Relaxed surfaces of RuOF2 (Cc)

Miller indices refer to the conventional cell with roughly a = 8.7 Å, b = 4.8 Å, c = 5.4 Å, beta = 122.2°. A slab's termination, or an adsorbate's site, needn't be the most stable one. Unless it was free, the lattice is the bulk crystal's, which may come from another functional.

A (011) slab (28 F, 14 O and 14 Ru atoms, net moment 1 μB), relaxed in r2SCAN with the first 20 atoms held:
56
Lattice="7.2122 0 0 -3.4588 7.9873 0 0 0 25.9305" pbc="T T F"
O 1.656 0.935 10.847
Ru 3.361 1.513 10.784
F -0.526 6.087 10.937
F 0.524 3.451 11.014
O 4.026 0.4 12.114
F 3.085 2.999 12.086
Ru 3.809 4.887 12.25
F 1.883 5.569 12.165
Ru 0.022 4.809 12.436
O -1.684 4.232 12.498
F -0.407 1.396 12.588
F -2.816 6.748 12.665
F -0.255 6.295 13.737
F 2.002 0.878 13.816
O 0.686 3.696 13.766
Ru 3.928 0.196 13.901
Ru 0.141 0.118 14.087
O 2.189 7.528 14.15
F 3.465 4.693 14.24
F 4.516 2.056 14.317
F 3.722 4.696 5.994
F -0.103 5.584 7.037
F 1.596 3.639 7.157
F 2.861 7.051 7.517
Ru 3.479 3.918 7.668
Ru -0.245 3.707 7.913
O 5.201 3.752 8.01
F -2.004 6.576 8.577
O 0.034 2.098 8.816
Ru -0.144 6.024 8.982
Ru 3.323 5.977 8.956
F 3.696 0.153 9.349
F 2.893 2.872 9.325
O 1.549 5.599 9.273
F 3.049 7.772 10.188
F 5.217 2.275 10.514
O 3.888 5.168 10.49
Ru -0.06 1.6 10.564
O -2.6 6.928 15.33
F -0.123 1.599 15.392
F -1.349 4.192 15.393
Ru 0.593 3.49 15.581
O 2.297 2.853 15.828
Ru 4.053 3.369 15.794
F 1.134 5.371 15.943
F 0.115 7.973 15.854
O 4.701 2.366 16.996
F 3.744 4.914 17.037
Ru -2.736 6.808 17.143
F 2.548 7.41 17.062
F 0.114 3.407 17.375
O -1.078 6.193 17.524
Ru 0.697 6.696 17.472
F 1.112 0.523 17.71
F 3.926 0.145 18.595
O 1.338 5.624 18.644

A (100) slab (12 F, 6 O and 6 Ru atoms, net moment 2 μB), relaxed in r2SCAN with the first 10 atoms held:
24
Lattice="4.8197 0 0 0 5.3653 0 0 0 25.4574" pbc="T T F"
F 0.423 0.507 10.889
F 4.397 3.19 10.889
F 2.101 2.379 12.17
F 2.719 5.061 12.17
Ru 1.069 0.716 12.764
Ru 3.75 3.399 12.764
O 4.54 1.796 13.272
O 0.28 4.479 13.272
F 1.987 0.865 14.568
F 2.833 3.548 14.568
F 1.686 5.304 7.22
F 0.148 1.925 8.369
F 4.311 4.626 8.481
Ru 1.186 0.243 8.99
Ru 3.357 2.96 9.044
O 2.525 1.371 9.345
O 1.928 4.002 9.509
F 0.291 2.645 15.936
F 4.542 5.311 15.888
Ru 1.32 1.01 16.528
Ru 3.451 3.676 16.526
O 2.179 4.847 17.019
O 2.683 2.108 17.068
F 0.433 1.174 18.156

A (110) slab (12 F, 6 O and 6 Ru atoms, net moment 0.9 μB), relaxed in r2SCAN with the first 10 atoms held:
24
Lattice="4.9747 0 0 -2.4674 4.7434 0 0 0 27.0326" pbc="T T F"
F 3.046 1.768 11.242
F -0.974 4.298 11.759
F 0.608 2.139 12.461
Ru 2.21 1.056 12.948
F 1.452 4.728 13.168
O 2.952 2.476 13.886
O 1.427 0.248 14.354
Ru 2.428 3.975 14.737
F 0.712 3.002 15.274
F 4.133 0.789 15.791
F 0.131 0.059 7.194
F 3.034 0.898 8.473
Ru 2.076 4.626 8.919
F -1.235 3.389 9.146
O 0.418 1.166 9.879
O 1.193 3.724 10.187
Ru -0.233 2.717 10.696
F 3.2 3.287 16.511
Ru -0.108 2.257 16.98
F 1.516 1.191 17.115
O 0.475 3.689 17.926
O -0.687 1.349 18.486
Ru 2.673 0.524 18.736
F 1.936 1.859 19.817

A (11-1) slab (24 F, 12 O and 12 Ru atoms, net moment 1.9 μB), relaxed in r2SCAN with the first 20 atoms held:
48
Lattice="4.9747 0 0 -0.2654 10.6903 0 0 0 25.1761" pbc="T T F"
O 0.179 0.045 10.81
F 1.228 2.845 10.788
O 0.047 5.39 10.81
F 1.095 8.19 10.788
F 3.654 2.064 12.038
F 3.521 7.409 12.038
F 2.781 4.688 12.118
F 2.648 10.034 12.118
Ru 4.63 0.387 12.499
Ru 4.497 5.732 12.499
Ru 1.945 2.934 12.701
Ru 1.812 8.279 12.701
O 1.162 1.343 13.015
O 1.029 6.688 13.015
F 0.343 4.013 13.199
F 0.21 9.358 13.199
F 3.868 0.614 14.366
O 2.687 3.159 14.388
F 3.735 5.959 14.366
O 2.554 8.505 14.388
O 2.465 7.457 7.329
F 3.566 10.469 7.37
F 1.051 4.285 8.282
F 0.496 1.543 8.434
F 0.992 9.619 8.43
F 0.195 6.978 8.568
Ru 2.096 2.622 8.864
Ru 2.003 7.944 8.882
O 3.56 3.618 9.066
Ru 4.423 5.227 9.102
Ru 4.272 10.484 9.085
O 3.456 8.863 9.505
F 2.95 0.883 9.569
F 2.764 6.212 9.63
F 1.154 10.553 15.62
F 1.207 5.199 15.654
F 0.383 7.818 15.668
F 0.525 2.494 16.001
Ru 2.271 3.546 16.079
Ru 2.081 8.877 16.127
Ru 4.647 0.694 16.352
Ru 4.513 6.108 16.352
O 3.613 9.806 16.638
O 3.663 4.507 16.783
F 2.885 7.154 16.797
F 3.077 1.897 16.918
F 1.276 9.153 17.786
O 0.225 6.288 17.922

A (11-1) slab (12 F, 6 O and 6 Ru atoms), relaxed in r2SCAN with the first 8 atoms held:
24
Lattice="4.9747 0 0 -0.1327 5.3452 0 0 0 23.9265" pbc="T T F"
F 1.014 4.295 10.788
F 0.274 1.574 10.868
Ru 1.99 2.618 11.25
Ru 4.28 5.165 11.451
O 3.496 3.574 11.766
F 2.81 0.899 11.949
O 0.179 0.045 13.139
F 1.228 2.845 13.116
F 3.357 1.148 6.993
F 2.636 3.839 7.196
Ru 4.272 4.893 7.658
O 0.841 0.621 7.798
Ru 1.791 2.124 7.845
F 0.181 3.216 8.369
O 2.585 2.233 9.602
F 3.475 5.103 9.645
F 3.702 2.005 14.382
F 2.826 4.6 14.356
Ru 4.684 0.339 14.877
Ru 2.031 2.915 15.115
O 1.244 1.257 15.28
F 0.355 3.947 15.528
F 3.845 0.52 16.51
O 2.684 3.192 16.633

A (310) slab (20 F, 10 O and 10 Ru atoms, net moment 1 μB), relaxed in r2SCAN with the first 15 atoms held:
40
Lattice="5.3653 0 0 -2.3247 8.1118 0 0 0 25.2258" pbc="T T F"
F 2.176 1.431 11.202
O 1.244 4.294 11.204
F 0.662 6.916 11.301
Ru 2.324 5.727 11.364
O 3.927 4.793 11.458
F -0.507 2.185 11.585
F -2.021 7.467 11.582
Ru 1.966 0.004 12.58
O 3.569 0.478 13.39
F 2.176 5.727 13.388
Ru 4.649 1.911 13.55
F 2.987 3.099 13.487
O 0.886 0.977 13.644
F 0.304 3.651 13.768
F -0.507 6.48 13.771
F -1.956 6.877 6.702
F 2.442 1.675 7.315
Ru 2.815 7.704 8.227
F -0.147 5.135 9.065
O -0.935 8.015 9.072
O 3.947 0.559 9.151
Ru 2.36 1.443 9.157
F 0.684 2.548 9.151
F 3.385 3.207 9.387
F 2.49 5.934 9.437
Ru -0.35 3.845 10.38
Ru 1.983 4.294 14.764
F 4.477 1.888 15.512
O 3.612 4.693 15.572
F 3.047 7.365 15.66
O 0.911 5.336 15.772
Ru -0.715 6.181 15.768
F 1.665 2.8 16.033
F 0.411 7.892 16.056
Ru 4.376 0.387 17.091
F -0.973 6.219 17.611
O 0.597 0.975 17.777
Ru 2.095 1.992 17.899
F 3.234 3.434 18.192
O 3.317 0.756 18.55

A (100) slab (12 F, 6 O and 6 Ru atoms), relaxed in r2SCAN with the first 8 atoms held:
24
Lattice="4.8197 0 0 0 5.3653 0 0 0 24.1608" pbc="T T F"
F 0.423 0.507 10.889
F 4.397 3.19 10.889
F 2.101 2.379 12.17
F 2.719 5.061 12.17
Ru 1.069 0.716 12.764
Ru 3.75 3.399 12.764
O 4.54 1.796 13.272
O 0.28 4.479 13.272
F 1.878 0.067 7.338
F 2.943 2.8 7.35
F 0.359 1.978 8.536
F 4.475 4.66 8.573
Ru 1.353 0.299 9.075
Ru 3.48 2.98 9.083
O 2.741 1.379 9.587
O 2.074 4.029 9.59
F 1.93 0.846 14.536
F 2.856 3.513 14.513
F 4.411 5.336 16.031
F 0.193 2.649 16.089
Ru 1.249 0.988 16.591
Ru 3.32 3.664 16.595
O 2.586 2.084 17.203
O 2.042 4.806 17.17

A (22-1) slab (20 F, 10 O and 10 Ru atoms, net moment 4 μB), relaxed in r2SCAN with the first 16 atoms held:
40
Lattice="4.9747 0 0 2.3746 9.185 0 0 0 24.4871" pbc="T T F"
F 2.781 7.266 10.426
Ru 4.497 8.376 10.371
O 3.629 0.272 10.474
O 5.154 2.48 11.031
F 3.654 4.818 11.374
Ru 1.945 5.877 11.646
F 5.317 7.065 11.685
F 1.36 0.127 12.001
F 2.914 2.343 12.508
Ru 4.63 3.453 12.453
O 6.136 4.534 12.556
O 2.687 6.742 13.113
F 6.161 9.08 13.456
Ru 2.078 0.955 13.728
F 5.45 2.142 13.767
F 3.868 4.389 14.084
F 5.984 5.374 7.082
F 2.889 7.582 7.282
Ru 4.374 6.49 7.549
O 3.464 4.894 7.64
F 3.73 0.981 7.934
Ru 2.03 4.053 8.249
F 5.35 2.969 8.32
O 5.09 7.446 8.9
F 1.131 0.513 9.23
Ru 4.471 1.581 9.54
F 2.901 2.798 9.611
F 6.192 5.117 9.95
F 5.395 6.619 14.464
Ru 2.157 7.735 14.557
O 3.652 8.816 14.653
O 2.869 1.716 15.255
F 1.363 4.307 15.519
F 2.95 6.41 15.846
Ru 4.673 5.384 15.857
F 6.309 8.505 16.047
Ru 2.464 2.949 16.451
O 3.99 3.822 16.651
O 5.237 6.2 17.212
F 1.233 2.944 17.841

A (310) slab (20 F, 10 O and 10 Ru atoms), relaxed in r2SCAN with the first 16 atoms held:
40
Lattice="5.3653 0 0 -2.3247 8.1118 0 0 0 25.7302" pbc="T T F"
Ru -0.358 3.821 10.774
F 2.176 1.431 11.582
O 1.244 4.294 11.584
Ru 2.324 5.727 11.744
F 0.662 6.916 11.682
O 3.927 4.793 11.838
F -0.507 2.185 11.966
F -2.021 7.467 11.962
Ru 1.966 0.004 12.96
O 3.569 0.478 13.77
F 2.176 5.727 13.768
Ru 4.649 1.911 13.93
F 2.987 3.099 13.868
O 0.886 0.977 14.024
F 0.304 3.651 14.148
F -0.507 6.48 14.152
F -0.062 0.889 7.327
F 3.136 6.42 7.298
F 2.495 1.692 7.734
Ru 2.782 7.657 8.585
O -1.01 7.973 9.44
O 3.903 0.456 9.547
Ru 2.341 1.411 9.533
F -0.149 5.104 9.459
F 0.682 2.525 9.561
F 3.383 3.163 9.803
F 2.526 5.995 9.808
Ru 1.965 4.263 15.166
F 4.461 1.883 15.897
O 3.52 4.732 16.009
F 3.091 7.376 16.094
Ru -0.67 6.061 16.151
F 1.685 2.695 16.362
O 0.891 5.154 16.362
F 0.447 7.739 16.57
Ru 4.434 0.349 17.49
O 0.655 0.942 18.171
Ru 2.129 1.999 18.255
F 3.227 3.494 18.521
O 3.385 0.816 18.938

A (201) slab (20 F, 10 O and 10 Ru atoms, net moment 2 μB), relaxed in r2SCAN with the first 16 atoms held:
40
Lattice="4.8197 0 0 2.4098 8.5248 0 0 0 25.6452" pbc="T T F"
F 2.833 6.615 10.683
O 2.13 1.91 11.074
Ru 1.34 3.575 11.308
F 5.129 5.331 11.489
F 4.397 0.51 11.841
O 2.69 4.33 12.231
Ru 3.479 5.995 12.465
F 4.511 7.751 12.646
F 5.243 2.93 12.999
O 2.13 6.75 13.389
Ru 6.16 8.415 13.623
F 2.719 1.646 13.804
F 4.397 5.35 14.157
O 0.28 0.645 14.547
Ru 1.069 2.31 14.781
F 2.101 4.066 14.962
O 5.817 3.932 6.525
F 4.226 7.761 7.218
Ru 5.881 4.798 7.901
F 1.997 6.523 8.058
F 2.87 1.811 8.435
O 4.396 5.537 8.631
Ru 3.739 7.27 8.942
F 0.293 0.489 9.134
F 2.038 4.271 9.558
O 5.076 8.026 9.866
Ru 3.455 1.171 10.094
F 4.54 2.923 10.261
F 5.29 7.694 15.263
O 4.486 3.116 15.593
Ru 3.784 4.732 15.978
F 2.83 6.492 16.086
F 1.613 1.734 16.623
O 5.202 5.449 16.818
Ru 6.056 7.235 17.071
F 2.95 4.284 17.566
O 4.574 7.985 17.696
Ru 0.655 0.416 17.848
F 4.105 1.609 18.177
F 2.175 7.402 18.848

A (010) slab (20 F, 10 O and 10 Ru atoms), relaxed in r2SCAN:
40
Lattice="5.3653 0 0 0.7158 7.3582 0 0 0 26.1981" pbc="T T F"
F 3.291 7.141 5.409
Ru 3.503 6.976 7.226
O 5.139 6.946 7.829
F 1.261 4.358 7.984
O 2.307 7.085 8.482
F 5.504 2.02 8.699
F 4.141 4.362 8.7
Ru 0.048 0.13 9.382
Ru 5.716 3.815 9.54
F 5.913 5.677 10.233
F 3.695 0.663 10.324
O 1.921 3.428 10.427
F 1.087 0.767 11.019
O 4.671 3.289 10.991
F 3.263 5.664 11.109
Ru 3.068 3.786 11.747
Ru 2.717 0.11 12.024
F 2.933 1.998 12.649
F 1.394 4.397 12.825
O 5.055 6.962 12.79
F 4.077 4.397 13.354
O 2.373 6.962 13.388
F 0.251 1.999 13.53
Ru 0.034 0.111 14.155
Ru 0.386 3.786 14.432
F 0.58 5.664 15.069
F 3.769 0.768 15.159
O 1.989 3.29 15.187
O 4.604 3.429 15.752
F 1.012 0.664 15.855
F 3.23 5.679 15.946
Ru 3.033 3.817 16.639
Ru 2.73 0.132 16.797
F 2.821 2.022 17.479
F 1.459 4.364 17.477
O 4.989 7.088 17.697
F 3.943 4.361 18.195
O 2.456 6.95 18.351
Ru 0.819 6.976 18.952
F 5.971 7.129 20.77

A (51-1) slab (28 F, 14 O and 14 Ru atoms, net moment 2.8 μB), relaxed in r2SCAN with the first 21 atoms held:
56
Lattice="7.2122 0 0 -2.5693 8.2732 0 0 0 25.4916" pbc="T T F"
F 2.281 0.836 10.626
O 1.775 7.342 10.979
F 4.69 2.029 11.218
O 6.715 0.301 11.591
F 3.983 5.813 11.667
Ru -0.596 2.073 11.904
Ru 2.829 2.253 11.993
F -0.939 4.047 12.22
F -0.668 6.855 12.184
O 1.124 2.28 12.573
F 1.469 5.241 12.813
O 3.494 3.513 13.185
F 3.332 0.751 13.261
Ru 3.395 5.284 13.498
Ru -0.392 5.465 13.588
F 5.893 1.793 13.779
F 3.052 7.258 13.814
O 5.115 5.492 14.168
F 0.818 0.179 14.407
O 0.273 6.724 14.78
F 0.111 3.962 14.856
O 1.241 0.704 6.377
Ru 2.498 0.845 7.393
F 6.279 2.787 7.487
F -0.882 5.389 7.45
F 1.382 3.983 7.942
O 3.357 2.245 8.106
F 0.648 7.639 8.481
Ru 3.292 4.011 8.648
Ru -0.527 4.095 8.745
F 2.999 5.956 8.955
F 5.792 0.386 9.054
O 4.995 4.115 9.387
F -1.861 7.159 9.619
O 0.101 5.399 9.897
F 0.006 2.627 10.059
Ru 0.047 7.141 10.33
Ru 3.47 7.363 10.377
F 2.487 3.622 10.647
Ru 2.721 0.197 15.209
Ru 6.213 0.371 15.184
F 2.588 4.926 15.332
F 2.649 2.189 15.569
O 4.469 0.074 16.05
F 4.794 3.65 16.156
O 6.673 1.684 16.296
F 4.088 7.146 16.386
Ru -0.495 3.439 16.823
F 1.978 0.034 16.894
Ru 2.936 3.699 16.939
F -0.703 5.22 17.287
O 1.229 3.425 17.474
Ru 2.425 6.964 17.489
O 3.041 5.281 17.858
F 3.646 2.566 18.234
F 1.053 7.135 18.672
